Relaxed surfaces of SrLaPt6P2 (P2/m)

Miller indices refer to the conventional cell with roughly a = 5.5 Å, b = 4.1 Å, c = 8.2 Å, beta = 90.7°. A slab's termination, or an adsorbate's site, needn't be the most stable one. Unless it was free, the lattice is the bulk crystal's, which may come from another functional.

A (112) slab with O added as an adsorbate (3 La, 1 O, 6 P, 18 Pt and 3 Sr atoms), relaxed in RPBE with the first 18 atoms held:
31
Lattice="6.9082 0 0 -1.9464 10.7067 0 0 0 22.2204" pbc="T T F"
P -1.805 10.613 6.593
Pt 3.269 5.097 6.974
Sr 2.664 2.006 7.087
Pt 6.109 1.902 7.369
Pt 0.519 4.904 7.402
Pt 1.711 7.32 7.42
La 5.218 7.326 7.35
Pt 3.011 10.007 7.42
Pt 0.064 9.674 7.512
P 5.208 4.109 7.814
P 2.454 8.595 9.192
Pt 0.687 2.987 9.517
Pt 4.694 2.671 9.722
Sr 0 0 9.86
Pt 3.454 0 9.86
Pt -0.973 5.353 9.86
La 2.481 5.353 9.86
Pt 0.267 8.036 9.999
Pt 4.278 7.729 10.226
P 2.503 2.139 10.524
P -0.28 6.643 11.907
Pt 4.923 0.994 12.074
Pt 2.001 0.603 12.197
Pt 3.252 3.432 12.273
Pt 4.452 5.83 12.333
Pt -1.126 8.851 12.465
La -0.17 3.284 12.702
Pt 1.663 5.635 12.726
Sr 2.326 8.699 12.676
P 6.812 0.314 13.182
O -0.043 1.381 14.364

A (112) slab with O added as an adsorbate (3 La, 1 O, 6 P, 18 Pt and 3 Sr atoms), relaxed in RPBE with the first 18 atoms held:
31
Lattice="6.9082 0 0 -1.9464 10.7067 0 0 0 22.2204" pbc="T T F"
P -1.805 10.613 6.593
Pt 3.269 5.097 6.974
Sr 2.664 2.006 7.087
Pt 6.109 1.902 7.369
Pt 0.519 4.904 7.402
Pt 1.711 7.32 7.42
La 5.218 7.326 7.35
Pt 3.011 10.007 7.42
Pt 0.064 9.674 7.512
P 5.208 4.109 7.814
P 2.454 8.595 9.192
Pt 0.687 2.987 9.517
Pt 4.694 2.671 9.722
Sr 0 0 9.86
Pt 3.454 0 9.86
Pt -0.973 5.353 9.86
La 2.481 5.353 9.86
Pt 0.267 8.036 9.999
Pt 4.259 7.73 10.228
P 2.494 2.089 10.555
P -0.263 6.618 11.899
Pt 4.915 1.046 12.127
Pt 3.216 3.402 12.294
Pt 4.439 5.798 12.311
Pt -1.043 8.871 12.289
Pt 1.852 0.718 12.372
La -0.239 3.37 12.377
Pt 1.681 5.649 12.741
Sr 2.389 8.731 13.083
P 6.651 0.002 13.202
O 4.067 10.165 14.522

A (112) slab (3 La, 6 P, 18 Pt and 3 Sr atoms), relaxed in RPBE with the first 18 atoms held:
30
Lattice="6.9082 0 0 -1.9464 10.7067 0 0 0 22.2204" pbc="T T F"
P -1.805 10.613 6.593
Pt 3.269 5.097 6.974
Sr 2.664 2.006 7.087
Pt 6.109 1.902 7.369
Pt 0.519 4.904 7.402
Pt 1.711 7.32 7.42
La 5.218 7.326 7.35
Pt 3.011 10.007 7.42
Pt 0.064 9.674 7.512
P 5.208 4.109 7.814
P 2.454 8.595 9.192
Pt 0.687 2.987 9.517
Pt 4.694 2.671 9.722
Sr 0 0 9.86
Pt 3.454 0 9.86
Pt -0.973 5.353 9.86
La 2.481 5.353 9.86
Pt 0.267 8.036 9.999
Pt 4.273 7.717 10.206
P 2.505 2.104 10.522
P -0.247 6.602 11.907
Pt 4.898 1.032 12.211
Pt 1.954 0.703 12.303
Pt 3.252 3.382 12.291
Pt 4.447 5.797 12.313
La -0.25 3.378 12.371
Pt -1.144 8.806 12.356
Sr 2.297 8.7 12.629
Pt 1.694 5.608 12.744
P 6.769 0.095 13.125

A (112) slab with CO added as an adsorbate (1 C, 3 La, 1 O, 6 P, 18 Pt and 3 Sr atoms), relaxed in RPBE with the first 18 atoms held:
32
Lattice="6.9082 0 0 -1.9464 10.7067 0 0 0 22.2204" pbc="T T F"
P -1.805 10.613 6.593
Pt 3.269 5.097 6.974
Sr 2.664 2.006 7.087
Pt 6.109 1.902 7.369
Pt 0.519 4.904 7.402
Pt 1.711 7.32 7.42
La 5.218 7.326 7.35
Pt 3.011 10.007 7.42
Pt 0.064 9.674 7.512
P 5.208 4.109 7.814
P 2.454 8.595 9.192
Pt 0.687 2.987 9.517
Pt 4.694 2.671 9.722
Sr 0 0 9.86
Pt 3.454 0 9.86
Pt -0.973 5.353 9.86
La 2.481 5.353 9.86
Pt 0.267 8.036 9.999
Pt 4.269 7.706 10.21
P 2.501 2.085 10.515
P -0.107 6.557 11.889
Pt 4.953 1.044 12.213
Pt 3.329 3.358 12.245
Pt 1.983 0.695 12.325
La -0.173 3.317 12.372
Pt 4.625 5.845 12.422
Pt -1.16 8.738 12.369
Sr 2.262 8.791 12.612
Pt 1.826 5.637 12.813
P 6.806 0.039 13.1
C 3.55 5.699 14.064
O 3.581 5.727 15.254
